Relaxed structures from a DFT study of an adlayer of cymene on Ru(0001)

They can include metastable forms and reference structures, such as a clean host or a free molecule. Learned potentials proposed many of the starting structures, and made any amorphous part.

A slab (C30H42Ru100), relaxed in rev-vdW-DF2 with the first 50 atoms held:
172
Lattice="13.5531 0 0 -6.7765 11.7373 0 0 0 25" pbc="T T F"
Ru 0 1.565 6
Ru 2.711 1.565 6
Ru 5.421 1.565 6
Ru 8.132 1.565 6
Ru 10.842 1.565 6
Ru -1.355 3.912 6
Ru 1.355 3.912 6
Ru 4.066 3.912 6
Ru 6.777 3.912 6
Ru 9.487 3.912 6
Ru -2.711 6.26 6
Ru 0 6.26 6
Ru 2.711 6.26 6
Ru 5.421 6.26 6
Ru 8.132 6.26 6
Ru -4.066 8.607 6
Ru -1.355 8.607 6
Ru 1.355 8.607 6
Ru 4.066 8.607 6
Ru 6.776 8.607 6
Ru -5.421 10.955 6
Ru -2.711 10.955 6
Ru 0 10.955 6
Ru 2.711 10.955 6
Ru 5.421 10.955 6
Ru 1.355 0.782 8.138
Ru 4.066 0.782 8.138
Ru 6.777 0.782 8.138
Ru 9.487 0.782 8.138
Ru 12.198 0.782 8.138
Ru 0 3.13 8.138
Ru 2.711 3.13 8.138
Ru 5.421 3.13 8.138
Ru 8.132 3.13 8.138
Ru 10.843 3.13 8.138
Ru -1.355 5.477 8.138
Ru 1.355 5.477 8.138
Ru 4.066 5.477 8.138
Ru 6.777 5.477 8.138
Ru 9.487 5.477 8.138
Ru -2.711 7.825 8.138
Ru 0 7.825 8.138
Ru 2.711 7.825 8.138
Ru 5.421 7.825 8.138
Ru 8.132 7.825 8.138
Ru -4.066 10.172 8.138
Ru -1.355 10.172 8.138
Ru 1.355 10.172 8.138
Ru 4.066 10.172 8.138
Ru 6.777 10.172 8.138
Ru 0.006 1.567 10.259
Ru 2.722 1.568 10.279
Ru 5.416 1.57 10.257
Ru 8.138 1.566 10.27
Ru 10.844 1.576 10.261
Ru -1.354 3.906 10.259
Ru 1.35 3.902 10.28
Ru 4.059 3.922 10.28
Ru 6.776 3.92 10.281
Ru 9.499 3.902 10.275
Ru -2.708 6.25 10.269
Ru -0.007 6.255 10.28
Ru 2.707 6.253 10.258
Ru 5.417 6.263 10.259
Ru 8.12 6.264 10.269
Ru -4.057 8.615 10.27
Ru -1.353 8.624 10.275
Ru 1.351 8.614 10.27
Ru 4.075 8.602 10.263
Ru 6.762 8.601 10.274
Ru -0.011 10.948 10.263
Ru 5.418 10.949 10.27
Ru -5.416 10.95 10.28
Ru -2.705 10.959 10.26
Ru 2.711 10.956 10.284
Ru 1.375 0.773 12.315
Ru 6.788 0.812 12.344
Ru 9.486 0.769 12.342
Ru 12.222 0.754 12.348
Ru 2.712 3.128 12.318
Ru 5.419 3.149 12.317
Ru 8.09 3.168 12.315
Ru -1.36 5.495 12.329
Ru 1.341 5.465 12.317
Ru 6.797 5.47 12.329
Ru 9.444 5.514 12.313
Ru -2.716 7.769 12.315
Ru -0.008 7.771 12.313
Ru 2.677 7.82 12.349
Ru 8.189 7.842 12.316
Ru -4.08 10.162 12.329
Ru 1.371 10.178 12.341
Ru 4.056 10.18 12.343
Ru 6.833 10.189 12.313
Ru 4.062 0.815 12.44
Ru 0.029 3.116 12.433
Ru 4.044 5.464 12.426
Ru 10.773 3.172 12.51
Ru 5.495 7.862 12.511
Ru -1.354 10.09 12.51
C 10.721 1.682 14.306
C 4.243 8.663 14.306
C -0.046 10.806 14.31
C 6.587 0.516 14.469
H 9.861 0.989 14.486
C 12.04 1.072 14.473
C -1.917 3.919 14.48
C 5.698 6.734 14.48
C 3.045 7.839 14.475
H 4.086 9.755 14.488
H 0.987 10.418 14.489
C -2.438 10.458 14.483
C 4.127 0.168 14.564
C 5.249 1.043 14.634
C -0.382 1.957 14.642
C 10.476 3.075 14.626
C -0.563 3.367 14.562
C 4.532 5.851 14.562
C 3.227 6.416 14.644
C 5.565 8.162 14.627
C -1.122 9.889 14.628
H 8.338 3.161 14.759
H -2.021 4.978 14.753
H 9.167 5.554 14.769
H 6.661 6.28 14.75
H -2.595 7.504 14.768
H -0.11 8.005 14.76
H 8.367 8.037 14.757
H -3.297 9.832 14.758
H 6.717 9.963 14.771
H 1.115 0.419 14.93
H 5.813 3.115 14.916
H 1.14 5.899 14.917
H 12.09 0.102 14.978
H 3.201 0.505 15.03
H 7.396 1.052 14.974
H 0.198 3.994 15.029
H 4.682 4.876 15.027
H 2.184 8.293 14.974
C 0.83 1.407 15.34
H 1.689 2.086 15.251
C 5.111 2.368 15.331
H 4.088 2.762 15.251
H 2.29 4.565 15.251
C 2.134 5.65 15.334
C 9.215 3.451 15.39
C -0.806 8.611 15.392
C 6.53 9.054 15.395
C 9.098 4.938 15.689
C -2.027 7.754 15.688
C 7.874 8.402 15.682
H -1.718 6.802 16.15
H -4.999 9.132 16.149
H 8.124 5.153 16.155
H 0.597 1.265 16.413
H 5.36 2.242 16.403
H 9.886 5.269 16.386
H 2.119 5.925 16.407
H 7.766 7.551 16.373
H -2.712 8.261 16.388
H 9.149 1.566 16.533
H 0.847 9.514 16.539
H 4.94 10.05 16.556
C 9.138 2.652 16.704
C -0.082 8.95 16.707
C 5.885 9.509 16.716
H 8.216 2.902 17.251
H 0.173 8.029 17.254
H 6.568 10.175 17.266
H 9.996 2.899 17.351
H 5.669 8.638 17.356
H -0.733 9.562 17.354

A slab (C30H42Ru100), relaxed in rev-vdW-DF2 with the first 50 atoms held:
172
Lattice="13.5531 0 0 -6.7765 11.7373 0 0 0 25" pbc="T T F"
Ru 0 1.565 6
Ru 2.711 1.565 6
Ru 5.421 1.565 6
Ru 8.132 1.565 6
Ru 10.842 1.565 6
Ru -1.355 3.912 6
Ru 1.355 3.912 6
Ru 4.066 3.912 6
Ru 6.777 3.912 6
Ru 9.487 3.912 6
Ru -2.711 6.26 6
Ru 0 6.26 6
Ru 2.711 6.26 6
Ru 5.421 6.26 6
Ru 8.132 6.26 6
Ru -4.066 8.607 6
Ru -1.355 8.607 6
Ru 1.355 8.607 6
Ru 4.066 8.607 6
Ru 6.776 8.607 6
Ru -5.421 10.955 6
Ru -2.711 10.955 6
Ru 0 10.955 6
Ru 2.711 10.955 6
Ru 5.421 10.955 6
Ru 1.355 0.782 8.138
Ru 4.066 0.782 8.138
Ru 6.777 0.782 8.138
Ru 9.487 0.782 8.138
Ru 12.198 0.782 8.138
Ru 0 3.13 8.138
Ru 2.711 3.13 8.138
Ru 5.421 3.13 8.138
Ru 8.132 3.13 8.138
Ru 10.843 3.13 8.138
Ru -1.355 5.477 8.138
Ru 1.355 5.477 8.138
Ru 4.066 5.477 8.138
Ru 6.777 5.477 8.138
Ru 9.487 5.477 8.138
Ru -2.711 7.825 8.138
Ru 0 7.825 8.138
Ru 2.711 7.825 8.138
Ru 5.421 7.825 8.138
Ru 8.132 7.825 8.138
Ru -4.066 10.172 8.138
Ru -1.355 10.172 8.138
Ru 1.355 10.172 8.138
Ru 4.066 10.172 8.138
Ru 6.777 10.172 8.138
Ru 0.008 1.565 10.257
Ru 2.718 1.564 10.281
Ru 5.42 1.555 10.271
Ru 8.141 1.569 10.272
Ru 10.847 1.573 10.259
Ru -1.356 3.904 10.267
Ru 1.355 3.915 10.283
Ru 4.063 3.929 10.275
Ru 6.771 3.919 10.271
Ru 9.503 3.904 10.276
Ru -2.707 6.251 10.265
Ru -0.004 6.254 10.29
Ru 2.717 6.254 10.266
Ru 5.415 6.26 10.26
Ru 8.121 6.26 10.28
Ru -4.07 8.61 10.257
Ru -1.354 8.621 10.262
Ru 1.349 8.608 10.271
Ru 4.069 8.609 10.255
Ru 6.767 8.608 10.277
Ru -5.417 10.944 10.273
Ru -2.712 10.949 10.258
Ru -0.011 10.945 10.274
Ru 2.707 10.96 10.278
Ru 5.425 10.958 10.267
Ru 1.373 0.769 12.311
Ru 4.068 0.803 12.328
Ru 6.826 0.819 12.314
Ru 9.465 0.775 12.345
Ru 2.725 3.07 12.318
Ru 5.437 3.075 12.317
Ru 8.079 3.154 12.317
Ru -1.35 5.477 12.334
Ru 6.79 5.457 12.331
Ru 9.437 5.498 12.311
Ru -2.725 7.806 12.339
Ru -0.001 7.804 12.341
Ru 8.119 7.821 12.314
Ru 1.397 10.203 12.314
Ru 4.074 10.181 12.31
Ru 6.778 10.174 12.31
Ru 12.226 0.757 12.365
Ru 0.035 3.115 12.407
Ru 1.334 5.482 12.351
Ru 2.696 7.852 12.351
Ru 5.425 7.852 12.42
Ru 10.775 3.178 12.525
Ru 4.071 5.397 12.516
Ru -4.098 10.165 12.453
Ru -1.279 10.216 12.5
C 10.655 1.767 14.325
C 2.781 6.066 14.32
C -1.29 8.748 14.32
C -1.805 3.924 14.449
H 9.748 1.149 14.525
C 11.93 1.073 14.496
C -0.488 3.279 14.546
H 1.767 5.639 14.51
C 5.186 5.815 14.469
C 2.872 7.519 14.478
H -0.465 8.021 14.506
C -2.636 8.195 14.454
C -2.108 11.027 14.468
C 10.524 3.177 14.642
C 3.896 5.194 14.636
H 9.121 5.61 14.629
C 5.342 7.268 14.557
C 4.185 8.094 14.642
C -3.737 9.137 14.608
C -0.989 10.131 14.621
C -3.482 10.535 14.554
H 4.819 0.342 14.743
C -0.435 1.856 14.669
H -1.824 4.999 14.7
H 6.075 5.221 14.73
H 1.153 10.169 14.739
H 7.143 0.846 14.784
H 5.451 2.853 14.758
H 2.959 3.283 14.812
H 8.231 7.688 14.86
H 3.622 10.184 14.864
H 11.913 0.096 14.981
H 8.431 3.203 15.038
H 0.311 3.852 15.028
H -2.73 7.238 14.976
H 6.252 7.642 15.025
H 2.04 8.026 14.976
H -4.212 11.203 15.011
H 1.687 1.618 15.101
H 0.71 0.124 15.225
H 7.762 9.37 15.245
C -4.972 8.639 15.304
C 4.293 9.43 15.322
H 5.324 9.807 15.289
C 0.709 1.21 15.399
C 3.647 3.916 15.421
C 0.286 10.471 15.38
C 9.353 3.618 15.502
C 9.195 5.124 15.626
C 7.208 0.215 15.694
C 4.908 3.107 15.692
H 8.189 0.407 16.154
H 4.65 2.161 16.191
H 8.271 5.377 16.172
H 10.041 5.572 16.173
H 5.604 3.656 16.349
H 6.434 0.549 16.404
H -4.745 8.437 16.369
H 3.991 9.324 16.381
H 0.58 1.382 16.485
H 0.328 8.576 16.509
H 1.987 4.764 16.595
C 2.944 4.245 16.75
C 0.357 9.661 16.686
H 9.636 1.915 16.868
C 9.515 3.007 16.907
H 1.286 9.892 17.231
H 2.743 3.322 17.317
H -0.494 9.916 17.339
H 10.406 3.426 17.403
H 3.582 4.895 17.371
H 8.637 3.234 17.533

A slab (C40H56Ru100), relaxed in rev-vdW-DF2 with the first 50 atoms held:
196
Lattice="13.5531 0 0 -6.7765 11.7373 0 0 0 25" pbc="T T F"
Ru 0 1.565 6
Ru 2.711 1.565 6
Ru 5.421 1.565 6
Ru 8.132 1.565 6
Ru 10.842 1.565 6
Ru -1.355 3.912 6
Ru 1.355 3.912 6
Ru 4.066 3.912 6
Ru 6.777 3.912 6
Ru 9.487 3.912 6
Ru -2.711 6.26 6
Ru 0 6.26 6
Ru 2.711 6.26 6
Ru 5.421 6.26 6
Ru 8.132 6.26 6
Ru -4.066 8.607 6
Ru -1.355 8.607 6
Ru 1.355 8.607 6
Ru 4.066 8.607 6
Ru 6.776 8.607 6
Ru -5.421 10.955 6
Ru -2.711 10.955 6
Ru 0 10.955 6
Ru 2.711 10.955 6
Ru 5.421 10.955 6
Ru 1.355 0.782 8.138
Ru 4.066 0.782 8.138
Ru 6.777 0.782 8.138
Ru 9.487 0.782 8.138
Ru 12.198 0.782 8.138
Ru 0 3.13 8.138
Ru 2.711 3.13 8.138
Ru 5.421 3.13 8.138
Ru 8.132 3.13 8.138
Ru 10.843 3.13 8.138
Ru -1.355 5.477 8.138
Ru 1.355 5.477 8.138
Ru 4.066 5.477 8.138
Ru 6.777 5.477 8.138
Ru 9.487 5.477 8.138
Ru -2.711 7.825 8.138
Ru 0 7.825 8.138
Ru 2.711 7.825 8.138
Ru 5.421 7.825 8.138
Ru 8.132 7.825 8.138
Ru -4.066 10.172 8.138
Ru -1.355 10.172 8.138
Ru 1.355 10.172 8.138
Ru 4.066 10.172 8.138
Ru 6.777 10.172 8.138
Ru 2.694 1.576 10.248
Ru 0.008 10.953 10.24
Ru -0.005 1.562 10.291
Ru 5.423 1.576 10.26
Ru 8.14 1.567 10.275
Ru 10.843 1.554 10.267
Ru -1.344 3.911 10.281
Ru 1.365 3.911 10.281
Ru 4.065 3.91 10.291
Ru 6.781 3.929 10.306
Ru 9.481 3.919 10.259
Ru -2.704 6.26 10.265
Ru 0.005 6.273 10.266
Ru 2.722 6.259 10.262
Ru 5.433 6.256 10.255
Ru 8.131 6.258 10.27
Ru -4.065 8.607 10.276
Ru -1.34 8.6 10.269
Ru 1.357 8.604 10.276
Ru 4.059 8.61 10.292
Ru 6.774 8.609 10.253
Ru -5.423 10.972 10.267
Ru -2.717 10.957 10.253
Ru 2.714 10.951 10.285
Ru 5.417 10.964 10.259
Ru 4.105 0.763 12.314
Ru 6.766 0.754 12.295
Ru 0.018 3.145 12.326
Ru 5.439 3.121 12.335
Ru 8.117 3.09 12.335
Ru 10.87 3.141 12.339
Ru -1.376 5.479 12.333
Ru 1.376 5.498 12.341
Ru 4.089 5.495 12.33
Ru 9.552 5.484 12.35
Ru 5.454 7.834 12.337
Ru -2.71 7.871 12.302
Ru -4.037 10.16 12.316
Ru -1.373 10.187 12.283
Ru 1.311 10.19 12.329
Ru 4.087 10.193 12.329
Ru 6.748 10.204 12.311
Ru 9.44 0.736 12.421
Ru 1.338 0.783 12.421
Ru 12.184 0.79 12.416
Ru 2.721 3.165 12.436
Ru 2.767 7.816 12.442
Ru 8.159 7.88 12.367
Ru -0.076 7.866 12.526
Ru 6.807 5.397 12.554
C 9.478 2.127 14.216
C 3.947 2.291 14.214
C 8.315 6.191 14.241
C 2.762 0.156 14.265
C 0.834 8.799 14.344
C 4.041 0.84 14.389
C 10.849 2.623 14.405
H 4.879 2.85 14.428
H 8.644 2.868 14.354
H 9.296 5.688 14.438
C 1.294 5.973 14.45
C -0.045 6.551 14.364
C 5.838 7.563 14.447
C 11.834 1.491 14.469
C 5.903 6.094 14.456
C 8.321 7.622 14.505
C 2.196 8.281 14.523
H -3.996 10.814 14.524
C 9.146 0.778 14.637
C 1.533 0.871 14.62
H -0.869 5.84 14.558
C 7.079 8.283 14.614
H 0.706 9.876 14.568
H -0.724 1.874 14.711
C 2.755 2.98 14.721
C 7.157 5.407 14.674
C -0.299 7.941 14.661
H 6.402 10.341 14.677
H 8.086 0.587 14.838
H 5.002 5.572 14.788
C 2.369 6.893 14.782
H 1.339 4.994 14.919
H 4.971 8.044 14.902
H -4.337 8.102 14.901
H 6.091 0.702 15.046
H 2.92 8.967 14.973
H 0.74 0.267 15.059
H -2.063 9.097 15.137
H -1.583 10.916 15.094
C 1.672 2.191 15.169
H 2.931 3.949 15.184
H -2.698 6.668 15.249
C 5.108 0.259 15.268
C 7.02 9.626 15.26
C 11.42 0.402 15.356
H 6.505 2.659 15.393
H -1.441 4.034 15.431
H 10.409 4.521 15.411
H -5.531 10.04 15.415
C 10.097 0.085 15.499
C 11.08 3.659 15.485
C -1.396 8.37 15.637
H 8.418 4.108 15.814
C 7.412 4.546 15.912
H 3.526 5.47 16.012
C 3.187 6.514 15.995
H 5.394 11.661 15.989
C -2.251 7.195 16.103
C 6.447 3.409 16.191
H 4.045 7.165 16.189
H 6.53 9.535 16.247
H 1.978 10.334 16.236
H 4.883 0.428 16.341
H 5.406 3.763 16.276
H -0.029 1.987 16.472
C 0.992 2.4 16.523
H 10.938 3.201 16.487
H 0.296 4.488 16.49
H -0.193 9.94 16.62
C 2.757 11.003 16.642
H -1.647 6.469 16.673
H 4.326 9.478 16.683
H -3.062 7.546 16.759
H 2.501 6.63 16.856
C -0.758 9.032 16.871
H 8.184 6.317 16.971
H 6.704 2.916 17.142
C 0.903 3.81 17.101
C 7.46 5.503 17.122
H 1.813 0.466 17.213
H 8.049 0.804 17.159
H 1.899 4.258 17.232
H 6.47 5.956 17.295
H -0.066 8.328 17.363
C 3.785 10.142 17.373
C 1.778 1.519 17.529
C 8.828 0.2 17.646
H 2.816 1.88 17.624
H -1.537 9.31 17.599
H 4.529 10.768 17.893
H 7.748 4.952 18.031
H 9.558 0.89 18.099
H 0.435 3.759 18.097
H 3.29 9.516 18.131
H 1.304 1.568 18.521
H 1.578 11.354 18.453

A slab (C40H56Ru100), relaxed in rev-vdW-DF2 with the first 50 atoms held:
196
Lattice="13.5531 0 0 -6.7765 11.7373 0 0 0 25" pbc="T T F"
Ru 0 1.565 6
Ru 2.711 1.565 6
Ru 5.421 1.565 6
Ru 8.132 1.565 6
Ru 10.842 1.565 6
Ru -1.355 3.912 6
Ru 1.355 3.912 6
Ru 4.066 3.912 6
Ru 6.777 3.912 6
Ru 9.487 3.912 6
Ru -2.711 6.26 6
Ru 0 6.26 6
Ru 2.711 6.26 6
Ru 5.421 6.26 6
Ru 8.132 6.26 6
Ru -4.066 8.607 6
Ru -1.355 8.607 6
Ru 1.355 8.607 6
Ru 4.066 8.607 6
Ru 6.776 8.607 6
Ru -5.421 10.955 6
Ru -2.711 10.955 6
Ru 0 10.955 6
Ru 2.711 10.955 6
Ru 5.421 10.955 6
Ru 1.355 0.782 8.138
Ru 4.066 0.782 8.138
Ru 6.777 0.782 8.138
Ru 9.487 0.782 8.138
Ru 12.198 0.782 8.138
Ru 0 3.13 8.138
Ru 2.711 3.13 8.138
Ru 5.421 3.13 8.138
Ru 8.132 3.13 8.138
Ru 10.843 3.13 8.138
Ru -1.355 5.477 8.138
Ru 1.355 5.477 8.138
Ru 4.066 5.477 8.138
Ru 6.777 5.477 8.138
Ru 9.487 5.477 8.138
Ru -2.711 7.825 8.138
Ru 0 7.825 8.138
Ru 2.711 7.825 8.138
Ru 5.421 7.825 8.138
Ru 8.132 7.825 8.138
Ru -4.066 10.172 8.138
Ru -1.355 10.172 8.138
Ru 1.355 10.172 8.138
Ru 4.066 10.172 8.138
Ru 6.777 10.172 8.138
Ru 0.002 10.95 10.238
Ru 0.001 1.558 10.303
Ru 2.692 1.571 10.255
Ru 5.423 1.573 10.258
Ru 8.144 1.562 10.281
Ru 10.845 1.558 10.258
Ru -1.347 3.91 10.283
Ru 1.353 3.908 10.3
Ru 4.066 3.91 10.279
Ru 6.782 3.93 10.297
Ru 9.48 3.917 10.26
Ru 2.718 6.248 10.269
Ru -2.707 6.259 10.26
Ru 0.003 6.262 10.268
Ru 5.437 6.253 10.264
Ru 8.125 6.262 10.261
Ru -4.066 8.61 10.275
Ru -1.342 8.598 10.264
Ru 1.353 8.603 10.264
Ru 4.061 8.608 10.293
Ru 6.773 8.61 10.254
Ru 2.716 10.944 10.277
Ru -5.421 10.979 10.278
Ru -2.716 10.954 10.255
Ru 5.419 10.958 10.268
Ru 4.115 0.754 12.332
Ru 6.783 0.756 12.294
Ru 0.008 3.125 12.334
Ru 5.444 3.114 12.326
Ru 8.119 3.099 12.316
Ru -1.383 5.498 12.329
Ru 4.086 5.481 12.332
Ru 9.513 5.496 12.321
Ru 5.449 7.832 12.34
Ru -2.723 7.86 12.301
Ru -4.04 10.156 12.321
Ru -1.376 10.175 12.284
Ru 1.309 10.196 12.336
Ru 4.089 10.167 12.332
Ru 6.763 10.183 12.311
Ru 9.453 0.74 12.376
Ru 12.181 0.762 12.442
Ru 2.699 3.145 12.414
Ru 10.836 3.176 12.376
Ru 1.372 5.481 12.377
Ru 2.738 7.818 12.379
Ru 8.148 7.875 12.384
Ru 1.358 0.753 12.451
Ru -0.071 7.87 12.505
Ru 6.809 5.389 12.6
C 4.01 2.337 14.184
C 0.96 8.768 14.249
C 2.931 0.154 14.31
C 12.056 1.955 14.34
C 9.679 2.586 14.285
C 8.176 5.864 14.346
C -0.139 6.638 14.337
C 4.18 0.904 14.402
H 4.934 2.934 14.38
C 5.842 7.504 14.443
H 0.946 9.876 14.425
C 9.317 1.194 14.521
C 11.053 3.009 14.481
H 9.115 5.306 14.53
C 1.13 5.93 14.543
H -1.039 6.03 14.525
C 5.79 6.035 14.46
C 8.31 7.309 14.488
C 2.253 8.126 14.522
C 11.697 0.573 14.622
H -0.485 2.255 14.635
C 2.767 2.981 14.622
H 8.9 3.3 14.574
C -0.263 8.058 14.61
C 7.154 8.111 14.583
H -3.768 10.818 14.567
H 4.808 5.602 14.69
C 1.705 0.798 14.8
C 6.941 5.215 14.76
H 6.696 10.218 14.757
C 10.319 0.272 14.916
H 8.306 1.025 14.903
C 2.248 6.758 14.895
H -4.319 7.711 14.895
H 5.02 8.018 14.945
H 2.865 3.995 15.002
H 3.019 8.752 14.976
H 6.201 1.092 15.092
H 1.053 4.97 15.061
H -1.888 9.388 15.138
H -1.168 11.16 15.056
H 5.672 11.686 15.099
C 1.777 2.137 15.23
H 0.984 0.144 15.284
C 5.316 0.456 15.273
C 7.287 9.435 15.266
H -5.217 9.749 15.294
H 7.093 3.118 15.357
H -1.093 4.327 15.429
H -2.748 4.972 15.408
H -2.683 6.997 15.361
C -2.155 4.057 15.503
C -1.26 8.62 15.624
H 4.722 9.637 15.71
C 6.94 4.106 15.83
H 2.276 10.494 15.76
H 4.758 3.881 16.018
C 3.065 6.375 16.095
C 3.148 11.091 16.068
H 3.284 5.307 16.173
H 3.996 6.942 16.203
C -2.185 7.538 16.175
H 5.049 0.534 16.348
H 6.918 9.363 16.306
H 0.643 3.575 16.398
H 9.067 4.3 16.423
C 1.141 2.599 16.544
H 11.237 3.651 16.523
H 0.138 10.092 16.497
C 4.253 10.162 16.548
H -0.746 1.45 16.6
C 5.642 4.047 16.636
H -1.617 6.805 16.771
H -2.958 7.979 16.823
C -0.498 9.25 16.803
C 8.064 4.347 16.854
H 8.585 0.827 17.036
H 2.435 6.623 16.973
H 5.042 10.726 17.071
C 0.144 1.643 17.205
H 3.005 3.575 17.238
H 5.499 4.984 17.199
C 9.472 0.222 17.266
H 7.942 5.34 17.318
H 0.15 8.495 17.28
H 3.855 9.414 17.251
H 0.623 0.676 17.435
H 5.692 3.218 17.359
H 10.281 0.906 17.572
C 2.283 2.82 17.564
H -1.205 9.621 17.561
H 2.831 1.877 17.726
H 8.01 3.589 17.652
H 2.455 11.311 18.124
H -0.189 2.077 18.16
H 1.863 3.143 18.529

A slab (C40H56Ru100), relaxed in rev-vdW-DF2 with the first 50 atoms held:
196
Lattice="13.5531 0 0 -6.7765 11.7373 0 0 0 25" pbc="T T F"
Ru 0 1.565 6
Ru 2.711 1.565 6
Ru 5.421 1.565 6
Ru 8.132 1.565 6
Ru 10.842 1.565 6
Ru -1.355 3.912 6
Ru 1.355 3.912 6
Ru 4.066 3.912 6
Ru 6.777 3.912 6
Ru 9.487 3.912 6
Ru -2.711 6.26 6
Ru 0 6.26 6
Ru 2.711 6.26 6
Ru 5.421 6.26 6
Ru 8.132 6.26 6
Ru -4.066 8.607 6
Ru -1.355 8.607 6
Ru 1.355 8.607 6
Ru 4.066 8.607 6
Ru 6.776 8.607 6
Ru -5.421 10.955 6
Ru -2.711 10.955 6
Ru 0 10.955 6
Ru 2.711 10.955 6
Ru 5.421 10.955 6
Ru 1.355 0.782 8.138
Ru 4.066 0.782 8.138
Ru 6.777 0.782 8.138
Ru 9.487 0.782 8.138
Ru 12.198 0.782 8.138
Ru 0 3.13 8.138
Ru 2.711 3.13 8.138
Ru 5.421 3.13 8.138
Ru 8.132 3.13 8.138
Ru 10.843 3.13 8.138
Ru -1.355 5.477 8.138
Ru 1.355 5.477 8.138
Ru 4.066 5.477 8.138
Ru 6.777 5.477 8.138
Ru 9.487 5.477 8.138
Ru -2.711 7.825 8.138
Ru 0 7.825 8.138
Ru 2.711 7.825 8.138
Ru 5.421 7.825 8.138
Ru 8.132 7.825 8.138
Ru -4.066 10.172 8.138
Ru -1.355 10.172 8.138
Ru 1.355 10.172 8.138
Ru 4.066 10.172 8.138
Ru 6.777 10.172 8.138
Ru 0.009 10.956 10.24
Ru -0.003 1.56 10.292
Ru 2.693 1.575 10.253
Ru 5.422 1.574 10.263
Ru 8.139 1.568 10.274
Ru 10.844 1.554 10.268
Ru -1.342 3.912 10.28
Ru 1.365 3.912 10.282
Ru 4.064 3.91 10.292
Ru 6.78 3.926 10.306
Ru 9.48 3.92 10.259
Ru 8.131 6.248 10.264
Ru -2.704 6.258 10.262
Ru 0.006 6.274 10.265
Ru 2.72 6.26 10.262
Ru 5.431 6.258 10.255
Ru -4.066 8.609 10.27
Ru -1.338 8.6 10.267
Ru 1.358 8.605 10.275
Ru 4.059 8.611 10.29
Ru 6.779 8.607 10.253
Ru -5.418 10.977 10.269
Ru -2.717 10.957 10.257
Ru 2.715 10.951 10.285
Ru 5.413 10.968 10.265
Ru 4.105 0.761 12.327
Ru 6.768 0.754 12.298
Ru 0.019 3.148 12.326
Ru 5.438 3.121 12.335
Ru 8.12 3.095 12.335
Ru 10.868 3.147 12.33
Ru -1.374 5.481 12.331
Ru 1.374 5.503 12.345
Ru 4.088 5.496 12.328
Ru 9.552 5.489 12.346
Ru 5.444 7.832 12.329
Ru -2.709 7.868 12.298
Ru 8.164 7.854 12.34
Ru -4.025 10.153 12.315
Ru -1.374 10.189 12.284
Ru 1.314 10.196 12.331
Ru 4.076 10.199 12.323
Ru 6.756 10.202 12.32
Ru 9.448 0.738 12.428
Ru 1.343 0.794 12.431
Ru 12.177 0.805 12.418
Ru 2.722 3.169 12.436
Ru 2.765 7.821 12.441
Ru 6.801 5.396 12.546
Ru -0.074 7.87 12.523
C 9.482 2.14 14.216
C 3.957 2.312 14.211
H 7.117 10.511 14.243
C 2.764 0.178 14.306
C 8.285 6.329 14.266
C 0.854 8.815 14.33
C 4.045 0.861 14.407
C 10.845 2.659 14.397
H 4.894 2.865 14.424
H 8.638 2.87 14.35
C -0.05 6.577 14.373
C 5.719 7.511 14.45
C 11.847 1.539 14.477
H 9.285 5.893 14.482
C 1.285 5.987 14.456
C 5.873 6.056 14.461
C 8.194 7.767 14.472
C 2.207 8.285 14.535
C 6.887 8.332 14.533
H 0.736 9.896 14.548
C 9.174 0.787 14.649
C 1.541 0.914 14.636
H -0.882 5.877 14.572
H -4.012 10.843 14.587
H -0.716 1.946 14.705
C 2.774 3.016 14.722
C 7.175 5.466 14.668
C -0.289 7.973 14.653
H 8.117 0.576 14.844
H 5.015 5.48 14.815
C 2.361 6.899 14.807
H 1.32 5.005 14.922
H 4.814 7.952 14.858
H -4.517 8.319 14.895
H 6.102 0.757 15.043
H 2.927 8.971 14.993
C 6.72 9.738 14.974
H 0.748 0.333 15.107
H -2.747 6.816 15.149
H -2 9.199 15.107
C 1.687 2.239 15.177
H 2.959 3.987 15.176
H 5.672 9.984 15.161
H -1.555 10.966 15.152
C 5.126 0.311 15.291
H 6.579 2.712 15.332
H 10.421 4.597 15.327
C 11.444 0.486 15.413
H -1.443 4.07 15.412
C 10.13 0.136 15.54
C 11.068 3.722 15.452
C -1.382 8.435 15.613
H 8.487 4.183 15.769
C 7.473 4.596 15.889
H 7.324 9.941 15.88
H 3.525 5.484 16.05
C 3.158 6.518 16.035
C -2.31 7.301 16.033
H 12.196 0.065 16.085
C 6.534 3.434 16.157
H 5.49 3.768 16.282
H 3.991 7.188 16.267
H 2.037 10.359 16.271
H 4.912 0.513 16.36
H -0.003 2.016 16.485
C 1.011 2.447 16.532
H 10.89 3.301 16.465
H 0.274 4.522 16.5
H -1.769 6.536 16.613
H -0.126 9.93 16.64
H -3.128 7.685 16.662
C 2.789 11.054 16.685
H 4.37 9.535 16.801
H 2.445 6.604 16.878
C -0.739 9.048 16.869
H 8.223 6.359 16.974
H 6.824 2.914 17.083
C 0.895 3.856 17.109
C 7.513 5.531 17.115
H 1.88 0.534 17.226
H 8.03 0.82 17.151
H 1.883 4.321 17.239
H 6.517 5.966 17.302
H -0.09 8.305 17.364
C 1.817 1.586 17.54
C 3.819 10.227 17.454
H 2.844 1.974 17.637
H -1.517 9.354 17.587
C 8.815 0.243 17.663
H 7.815 4.97 18.013
H 4.556 10.875 17.957
H 9.517 0.96 18.12
H 0.431 3.794 18.106
H 3.321 9.629 18.232
H 1.341 1.624 18.532
H 1.564 11.397 18.467
